Relaxed structures from a DFT study of the N vacancy at the threading edge (a-type) dislocation in AlN (P63mc)

They can include metastable forms and reference structures, such as a clean host or a free molecule. Learned potentials proposed many of the starting structures, and made any amorphous part.

The defect in the dipole's cell (Al340N339, net moment 1 μB), relaxed in r2SCAN:
679
Lattice="26.4386 0 -0.0002 1.6211 26.9622 -0.0001 0 0 9.9566" pbc="T T T"
Al 20.595 21.626 0.005
Al 20.644 18.836 0.136
N 6.069 8.891 1.841
N 8.92 9.114 1.821
N 22.082 16.256 1.847
N 19.006 0.145 1.902
N 15.739 0.232 1.903
N 22.264 0.174 1.9
N 25.568 0.314 1.897
N 12.415 0.42 1.899
N 2.445 0.478 1.896
N 5.768 0.642 1.9
N 9.075 0.671 1.905
N 17.421 2.839 1.898
N 20.634 2.808 1.896
N 23.862 2.862 1.895
N 0.693 2.992 1.895
N 14.173 2.954 1.901
N 4.001 3.165 1.898
N 10.849 3.166 1.893
N 7.379 3.375 1.909
N 19.075 5.49 1.891
N 22.223 5.492 1.89
N 15.934 5.57 1.892
N 25.391 5.574 1.891
N 2.149 5.729 1.895
N 12.786 5.727 1.884
N 5.377 5.961 1.901
N 8.536 6.449 1.888
N 17.608 8.23 1.883
N 20.651 8.177 1.882
N 23.701 8.223 1.881
N 14.598 8.371 1.885
N 26.724 8.364 1.88
N 3.243 8.577 1.874
N 11.644 8.555 1.878
N 19.158 10.9 1.873
N 22.145 10.893 1.873
N 16.199 11.041 1.877
N 25.11 11.024 1.874
N 1.597 11.244 1.875
N 13.279 11.254 1.879
N 4.492 11.495 1.865
N 10.438 11.594 1.861
N 7.417 11.685 1.851
N 20.647 13.558 1.861
N 17.713 13.691 1.87
N 23.586 13.668 1.867
N 14.816 13.946 1.878
N 26.488 13.918 1.875
N 2.968 14.14 1.872
N 11.922 14.201 1.872
N 5.919 14.309 1.867
N 8.934 14.324 1.868
N 19.208 16.279 1.85
N 16.361 16.623 1.874
N 24.929 16.583 1.871
N 1.425 16.796 1.874
N 13.438 16.848 1.875
N 4.4 16.952 1.874
N 7.424 17.015 1.875
N 10.451 16.98 1.875
N 23.17 19.232 1.86
N 18.107 19.265 1.864
N 26.176 19.424 1.876
N 15.099 19.481 1.879
N 2.787 19.575 1.88
N 12.05 19.621 1.882
N 5.873 19.669 1.882
N 8.968 19.686 1.882
N 24.121 21.929 1.902
N 17.116 21.979 1.905
N 27.419 22.118 1.892
N 13.825 22.196 1.895
N 4.213 22.259 1.89
N 7.418 22.335 1.89
N 10.611 22.313 1.892
N 22.272 24.432 1.909
N 18.961 24.462 1.91
N 25.619 24.606 1.899
N 15.611 24.684 1.901
N 2.493 24.779 1.895
N 5.78 24.925 1.895
N 12.296 24.898 1.899
N 9.041 24.984 1.897
N 20.611 21.68 1.954
Al 19.354 18.034 2.433
Al 21.925 18.005 2.432
Al 15.78 2.038 2.479
Al 19.022 1.954 2.478
Al 22.256 1.98 2.477
Al 25.524 2.106 2.477
Al 12.492 2.2 2.485
Al 2.383 2.269 2.476
Al 5.724 2.453 2.475
Al 9.077 2.502 2.478
Al 17.485 4.638 2.48
Al 20.648 4.606 2.478
Al 14.334 4.749 2.486
Al 23.825 4.659 2.478
Al 0.59 4.783 2.478
Al 3.83 4.957 2.475
Al 7.164 5.207 2.47
Al 19.114 7.285 2.48
Al 22.19 7.286 2.479
Al 16.058 7.367 2.484
Al 25.258 7.368 2.48
Al 1.85 7.518 2.481
Al 13.043 7.52 2.491
Al 4.801 7.725 2.477
Al 10.039 7.807 2.489
Al 7.569 8.06 2.454
Al 17.641 10.019 2.479
Al 20.65 9.963 2.478
Al 23.663 10.011 2.478
Al 14.672 10.169 2.48
Al 26.641 10.159 2.477
Al 3.132 10.374 2.473
Al 11.736 10.386 2.472
Al 6.015 10.647 2.47
Al 8.902 10.8 2.468
Al 19.148 12.674 2.475
Al 22.144 12.666 2.474
Al 16.196 12.831 2.477
Al 25.104 12.81 2.475
Al 1.578 13.043 2.473
Al 13.286 13.065 2.473
Al 4.492 13.272 2.473
Al 7.427 13.43 2.475
Al 10.399 13.35 2.477
Al 20.64 15.305 2.471
Al 23.59 15.438 2.474
Al 17.696 15.465 2.475
Al 26.466 15.717 2.471
Al 14.825 15.752 2.472
Al 2.957 15.928 2.473
Al 11.909 15.981 2.476
Al 5.926 16.079 2.475
Al 8.929 16.095 2.476
Al 16.509 18.421 2.465
Al 24.765 18.375 2.462
Al 1.312 18.584 2.471
Al 13.529 18.635 2.473
Al 4.354 18.734 2.473
Al 7.423 18.795 2.474
Al 10.491 18.762 2.475
Al 18.707 20.99 2.467
Al 22.529 20.951 2.465
Al 25.845 21.19 2.465
Al 15.396 21.252 2.468
Al 2.638 21.354 2.47
Al 12.183 21.404 2.472
Al 5.833 21.453 2.472
Al 9.006 21.471 2.473
Al 20.613 23.55 2.465
Al 23.994 23.717 2.471
Al 17.232 23.771 2.473
Al 27.319 23.899 2.472
Al 4.167 24.047 2.472
Al 13.906 23.987 2.473
Al 7.419 24.127 2.473
Al 10.648 24.106 2.474
Al 18.983 26.287 2.475
Al 22.258 26.257 2.475
Al 25.568 26.4 2.476
Al 15.663 26.48 2.478
Al 2.443 26.566 2.475
Al 5.757 26.722 2.473
Al 12.32 26.702 2.475
Al 9.045 26.791 2.473
Al 11.319 4.815 2.58
N 7.519 8.027 4.316
N 6.013 10.629 4.343
N 8.893 10.778 4.323
N 7.429 13.414 4.348
N 20.638 15.304 4.348
N 19.227 18.015 4.304
N 22.06 17.976 4.299
N 24.816 18.351 4.347
N 19.021 1.974 4.387
N 22.258 2.002 4.385
N 15.776 2.063 4.388
N 25.524 2.131 4.383
N 12.478 2.24 4.391
N 2.381 2.296 4.385
N 5.725 2.48 4.393
N 9.081 2.533 4.4
N 17.486 4.648 4.381
N 20.648 4.617 4.38
N 23.823 4.671 4.379
N 0.583 4.797 4.379
N 14.324 4.765 4.383
N 11.187 4.929 4.357
N 3.816 4.968 4.382
N 7.148 5.21 4.391
N 19.114 7.283 4.373
N 22.188 7.286 4.371
N 16.061 7.359 4.373
N 25.251 7.364 4.369
N 1.831 7.504 4.366
N 13.057 7.502 4.37
N 4.764 7.697 4.358
N 10.071 7.72 4.365
N 17.635 10.008 4.367
N 20.648 9.956 4.365
N 23.666 10.002 4.365
N 26.647 10.141 4.365
N 14.664 10.15 4.368
N 3.136 10.351 4.362
N 11.727 10.354 4.37
N 19.142 12.664 4.359
N 22.147 12.657 4.358
N 16.18 12.81 4.363
N 25.119 12.79 4.36
N 1.593 13.019 4.363
N 13.269 13.038 4.368
N 4.503 13.255 4.357
N 10.384 13.329 4.354
N 17.678 15.444 4.355
N 23.608 15.414 4.352
N 14.808 15.725 4.365
N 26.483 15.691 4.361
N 2.97 15.911 4.363
N 11.895 15.963 4.363
N 5.932 16.068 4.36
N 8.925 16.085 4.361
N 16.462 18.4 4.354
N 1.328 18.574 4.366
N 13.514 18.624 4.368
N 4.36 18.731 4.369
N 7.424 18.794 4.369
N 10.487 18.758 4.37
N 22.486 20.923 4.413
N 18.737 20.977 4.412
N 25.827 21.197 4.387
N 15.408 21.26 4.389
N 2.632 21.366 4.382
N 12.188 21.414 4.382
N 5.833 21.465 4.379
N 9.009 21.481 4.379
N 20.609 23.595 4.395
N 23.985 23.743 4.388
N 17.235 23.801 4.39
N 27.316 23.926 4.384
N 13.906 24.012 4.388
N 4.168 24.071 4.384
N 7.422 24.147 4.383
N 10.648 24.125 4.384
N 18.977 26.318 4.393
N 22.26 26.286 4.392
N 25.568 26.428 4.387
N 15.658 26.512 4.39
N 2.444 26.596 4.385
N 5.76 26.749 4.387
N 12.317 26.731 4.391
N 9.047 26.815 4.389
Al 12.762 5.727 4.946
Al 5.35 5.969 4.944
Al 8.495 6.52 4.93
Al 8.901 9.064 4.938
Al 19.006 0.172 4.967
Al 22.269 0.204 4.965
Al 15.734 0.263 4.965
Al 25.57 0.343 4.964
Al 2.445 0.508 4.963
Al 12.412 0.455 4.963
Al 5.768 0.667 4.961
Al 9.072 0.692 4.961
Al 20.637 2.826 4.965
Al 17.422 2.856 4.964
Al 23.864 2.883 4.963
Al 0.69 3.015 4.961
Al 14.173 2.977 4.958
Al 3.995 3.189 4.959
Al 10.848 3.226 4.951
Al 7.371 3.397 4.957
Al 19.077 5.497 4.965
Al 22.223 5.501 4.963
Al 15.937 5.574 4.962
Al 25.387 5.583 4.96
Al 2.135 5.736 4.955
Al 17.607 8.225 4.967
Al 20.651 8.175 4.966
Al 23.7 8.22 4.965
Al 14.597 8.361 4.968
Al 26.72 8.353 4.964
Al 11.63 8.526 4.961
Al 3.233 8.557 4.963
Al 6.06 8.868 4.951
Al 19.153 10.892 4.968
Al 22.147 10.886 4.967
Al 16.187 11.025 4.967
Al 25.12 11.008 4.965
Al 1.608 11.222 4.963
Al 13.263 11.23 4.964
Al 4.501 11.475 4.96
Al 10.413 11.561 4.961
Al 7.42 11.661 4.957
Al 20.646 13.553 4.968
Al 23.6 13.648 4.966
Al 17.698 13.673 4.967
Al 14.797 13.919 4.963
Al 26.505 13.893 4.961
Al 2.983 14.119 4.963
Al 11.9 14.176 4.965
Al 5.928 14.292 4.962
Al 8.927 14.309 4.961
Al 22.098 16.243 4.966
Al 19.193 16.27 4.967
Al 16.339 16.597 4.962
Al 24.951 16.556 4.96
Al 1.437 16.777 4.965
Al 13.423 16.827 4.967
Al 4.408 16.94 4.966
Al 7.425 17.007 4.965
Al 10.444 16.968 4.966
Al 18.015 19.234 4.972
Al 23.271 19.19 4.969
Al 26.197 19.413 4.966
Al 15.078 19.469 4.968
Al 2.792 19.573 4.967
Al 12.045 19.617 4.967
Al 5.875 19.67 4.966
Al 8.967 19.686 4.966
Al 20.592 21.793 5.011
Al 17.115 22.01 4.974
Al 24.112 21.956 4.974
Al 27.412 22.138 4.967
Al 13.828 22.213 4.967
Al 4.212 22.276 4.966
Al 7.419 22.348 4.965
Al 10.613 22.326 4.966
Al 18.955 24.506 4.972
Al 22.274 24.474 4.971
Al 25.617 24.635 4.967
Al 15.609 24.714 4.967
Al 2.493 24.807 4.965
Al 5.781 24.948 4.964
Al 12.293 24.92 4.964
Al 9.041 25.003 4.963
Al 20.656 18.743 5.082
N 6.069 8.89 6.819
N 8.92 9.113 6.799
N 4.492 11.494 6.843
N 10.438 11.593 6.839
N 7.417 11.685 6.829
N 20.648 13.578 6.841
N 17.714 13.698 6.847
N 23.587 13.672 6.844
N 5.92 14.308 6.845
N 8.934 14.324 6.846
N 19.203 16.318 6.833
N 22.091 16.29 6.831
N 24.95 16.574 6.849
N 20.658 18.977 6.826
N 23.323 19.215 6.842
N 17.969 19.26 6.847
N 15.737 0.238 6.882
N 19.006 0.15 6.88
N 22.265 0.179 6.879
N 25.568 0.314 6.875
N 12.414 0.421 6.877
N 2.445 0.478 6.875
N 5.768 0.643 6.878
N 9.075 0.671 6.883
N 17.42 2.841 6.876
N 20.635 2.81 6.874
N 23.862 2.863 6.874
N 0.693 2.993 6.873
N 14.173 2.956 6.879
N 4.001 3.165 6.876
N 10.848 3.167 6.871
N 7.379 3.375 6.887
N 19.075 5.492 6.869
N 22.223 5.494 6.868
N 15.934 5.571 6.871
N 25.391 5.575 6.869
N 2.149 5.729 6.873
N 12.786 5.728 6.862
N 5.377 5.96 6.879
N 8.536 6.449 6.866
N 17.609 8.232 6.861
N 20.651 8.18 6.86
N 23.7 8.225 6.859
N 14.598 8.372 6.863
N 26.723 8.364 6.859
N 3.243 8.576 6.852
N 11.643 8.555 6.856
N 19.159 10.907 6.852
N 22.143 10.899 6.851
N 16.2 11.043 6.856
N 25.11 11.025 6.853
N 1.598 11.242 6.853
N 13.278 11.253 6.857
N 14.813 13.942 6.856
N 26.492 13.913 6.852
N 2.97 14.138 6.85
N 11.921 14.2 6.851
N 16.344 16.618 6.853
N 1.434 16.793 6.853
N 13.43 16.846 6.855
N 4.404 16.952 6.853
N 7.424 17.015 6.853
N 10.448 16.98 6.854
N 26.229 19.425 6.851
N 15.051 19.484 6.854
N 2.804 19.577 6.857
N 12.034 19.623 6.859
N 5.877 19.67 6.859
N 8.964 19.687 6.859
N 20.593 21.767 6.905
N 24.122 21.932 6.867
N 17.106 21.988 6.87
N 27.421 22.12 6.868
N 13.821 22.199 6.871
N 4.215 22.261 6.868
N 7.418 22.336 6.868
N 10.609 22.315 6.869
N 22.272 24.446 6.892
N 18.956 24.479 6.893
N 25.618 24.607 6.877
N 15.61 24.688 6.879
N 2.493 24.78 6.873
N 5.78 24.926 6.873
N 12.295 24.899 6.877
N 9.041 24.985 6.875
Al 7.164 5.206 7.448
Al 7.569 8.059 7.432
Al 6.016 10.646 7.448
Al 8.902 10.799 7.446
Al 20.64 15.337 7.447
Al 23.594 15.443 7.45
Al 22.519 20.895 7.417
Al 18.704 20.961 7.425
Al 25.846 21.186 7.437
Al 15.392 21.251 7.441
Al 2.64 21.354 7.446
Al 12.18 21.405 7.449
Al 5.834 21.454 7.45
Al 15.779 2.041 7.458
Al 19.022 1.956 7.457
Al 22.257 1.982 7.456
Al 25.524 2.106 7.455
Al 12.492 2.201 7.463
Al 2.383 2.27 7.454
Al 5.724 2.453 7.453
Al 9.077 2.502 7.457
Al 17.485 4.639 7.459
Al 20.648 4.608 7.457
Al 23.825 4.66 7.456
Al 0.59 4.784 7.456
Al 14.333 4.75 7.464
Al 3.83 4.957 7.453
Al 19.114 7.286 7.459
Al 22.189 7.287 7.457
Al 16.059 7.369 7.462
Al 25.258 7.369 7.458
Al 1.85 7.518 7.459
Al 13.043 7.52 7.469
Al 4.802 7.724 7.456
Al 10.039 7.806 7.468
Al 17.642 10.022 7.458
Al 20.65 9.966 7.456
Al 23.662 10.014 7.456
Al 14.673 10.17 7.458
Al 26.641 10.159 7.455
Al 3.132 10.373 7.452
Al 11.735 10.385 7.45
Al 19.151 12.683 7.453
Al 22.142 12.675 7.453
Al 16.197 12.833 7.455
Al 25.104 12.811 7.453
Al 1.581 13.04 7.452
Al 13.284 13.062 7.452
Al 4.493 13.271 7.451
Al 10.399 13.349 7.455
Al 7.427 13.429 7.453
Al 17.696 15.474 7.45
Al 14.816 15.745 7.453
Al 26.478 15.709 7.451
Al 2.964 15.925 7.452
Al 11.904 15.979 7.455
Al 5.928 16.077 7.454
Al 8.928 16.094 7.454
Al 22.044 18.041 7.465
Al 19.247 18.078 7.466
Al 16.44 18.417 7.456
Al 24.842 18.365 7.454
Al 1.342 18.583 7.452
Al 13.503 18.635 7.454
Al 4.363 18.733 7.452
Al 7.424 18.795 7.453
Al 10.482 18.762 7.454
Al 9.005 21.471 7.451
Al 20.61 23.566 7.477
Al 23.991 23.712 7.452
Al 17.231 23.771 7.454
Al 27.318 23.9 7.45
Al 4.167 24.048 7.45
Al 13.905 23.988 7.451
Al 7.419 24.128 7.451
Al 10.647 24.107 7.452
Al 18.981 26.295 7.459
Al 22.259 26.262 7.458
Al 25.568 26.4 7.454
Al 15.662 26.482 7.456
Al 2.443 26.567 7.453
Al 5.757 26.722 7.452
Al 12.32 26.703 7.453
Al 9.045 26.792 7.451
Al 11.318 4.816 7.558
N 11.187 4.929 9.336
N 22.187 7.285 9.349
N 25.251 7.363 9.348
N 1.831 7.504 9.344
N 13.057 7.502 9.348
N 4.764 7.697 9.337
N 10.071 7.72 9.343
N 7.519 8.027 9.294
N 17.634 10.007 9.345
N 20.648 9.955 9.343
N 23.666 10.001 9.343
N 14.664 10.15 9.346
N 26.646 10.141 9.343
N 3.136 10.351 9.341
N 11.727 10.354 9.348
N 6.013 10.629 9.322
N 8.893 10.777 9.301
N 19.141 12.662 9.337
N 22.147 12.655 9.336
N 16.179 12.808 9.341
N 25.119 12.789 9.339
N 1.593 13.019 9.342
N 13.268 13.038 9.347
N 4.503 13.255 9.336
N 10.383 13.329 9.332
N 7.429 13.414 9.327
N 20.637 15.299 9.319
N 17.676 15.439 9.33
N 23.607 15.413 9.328
N 14.807 15.724 9.345
N 26.483 15.691 9.342
N 2.97 15.911 9.342
N 11.895 15.962 9.342
N 5.932 16.068 9.339
N 8.925 16.085 9.339
N 19.22 18.002 9.329
N 22.052 17.975 9.328
N 16.452 18.4 9.349
N 24.822 18.351 9.345
N 1.333 18.574 9.35
N 4.361 18.731 9.349
N 7.424 18.794 9.349
N 10.484 18.758 9.349
N 18.622 21.002 9.348
N 22.614 20.95 9.339
N 19.021 1.969 9.367
N 22.257 1.998 9.364
N 15.777 2.059 9.368
N 25.524 2.132 9.362
N 12.478 2.241 9.369
N 2.381 2.297 9.363
N 5.725 2.48 9.371
N 9.081 2.533 9.378
N 17.486 4.646 9.36
N 20.648 4.616 9.358
N 23.823 4.67 9.357
N 0.583 4.797 9.357
N 14.325 4.764 9.361
N 3.816 4.968 9.36
N 7.148 5.21 9.369
N 19.114 7.282 9.351
N 16.061 7.359 9.352
N 13.508 18.624 9.351
N 25.853 21.201 9.363
N 15.384 21.264 9.365
N 2.639 21.366 9.359
N 12.182 21.414 9.36
N 5.834 21.465 9.357
N 9.007 21.481 9.357
N 20.609 23.531 9.405
N 17.221 23.806 9.372
N 24 23.751 9.369
N 27.321 23.928 9.363
N 13.901 24.014 9.367
N 4.169 24.071 9.362
N 7.422 24.148 9.362
N 10.647 24.126 9.363
N 18.981 26.305 9.376
N 22.256 26.272 9.374
N 25.571 26.431 9.365
N 15.656 26.514 9.369
N 2.446 26.598 9.364
N 5.76 26.75 9.366
N 12.316 26.733 9.37
N 9.046 26.816 9.367
Al 19.006 0.164 9.945
Al 22.267 0.197 9.942
Al 15.737 0.256 9.943
Al 25.571 0.344 9.942
Al 2.446 0.508 9.941
Al 12.411 0.456 9.941
Al 5.768 0.668 9.94
Al 9.071 0.693 9.939
Al 20.636 2.824 9.943
Al 17.423 2.854 9.943
Al 23.863 2.881 9.941
Al 0.69 3.016 9.939
Al 14.173 2.975 9.936
Al 3.995 3.189 9.937
Al 10.848 3.226 9.929
Al 7.371 3.398 9.935
Al 19.077 5.496 9.943
Al 22.223 5.5 9.941
Al 15.937 5.573 9.941
Al 25.386 5.582 9.938
Al 2.135 5.736 9.933
Al 12.762 5.726 9.924
Al 5.35 5.969 9.923
Al 8.495 6.521 9.908
Al 17.607 8.224 9.945
Al 20.651 8.175 9.944
Al 23.7 8.219 9.943
Al 14.597 8.36 9.946
Al 26.72 8.353 9.942
Al 11.63 8.525 9.939
Al 3.233 8.557 9.941
Al 6.06 8.868 9.93
Al 8.901 9.064 9.916
Al 19.153 10.891 9.945
Al 22.147 10.884 9.944
Al 16.187 11.024 9.945
Al 25.119 11.008 9.943
Al 1.608 11.222 9.941
Al 13.263 11.229 9.943
Al 4.501 11.475 9.938
Al 10.413 11.561 9.94
Al 7.42 11.66 9.936
Al 20.646 13.551 9.942
Al 23.599 13.649 9.943
Al 17.698 13.671 9.944
Al 14.797 13.919 9.942
Al 26.504 13.893 9.941
Al 2.983 14.119 9.941
Al 11.9 14.176 9.943
Al 5.928 14.292 9.941
Al 8.927 14.309 9.94
Al 22.091 16.242 9.941
Al 19.195 16.263 9.941
Al 16.344 16.596 9.94
Al 24.946 16.556 9.939
Al 1.436 16.776 9.943
Al 13.423 16.827 9.945
Al 4.408 16.94 9.944
Al 7.424 17.007 9.944
Al 10.444 16.968 9.945
Al 23.259 19.22 9.918
Al 18.021 19.258 9.923
Al 26.2 19.418 9.945
Al 15.073 19.474 9.947
Al 2.794 19.574 9.947
Al 12.042 19.618 9.948
Al 5.875 19.671 9.945
Al 8.967 19.686 9.946
Al 17.094 22.01 9.937
Al 24.138 21.957 9.932
Al 27.422 22.14 9.943
Al 13.819 22.214 9.944
Al 4.215 22.277 9.944
Al 7.419 22.348 9.943
Al 10.61 22.327 9.944
Al 22.27 24.445 9.944
Al 18.959 24.477 9.945
Al 25.621 24.639 9.943
Al 15.606 24.717 9.944
Al 2.495 24.808 9.943
Al 5.782 24.949 9.942
Al 12.291 24.921 9.943
Al 9.041 25.004 9.942
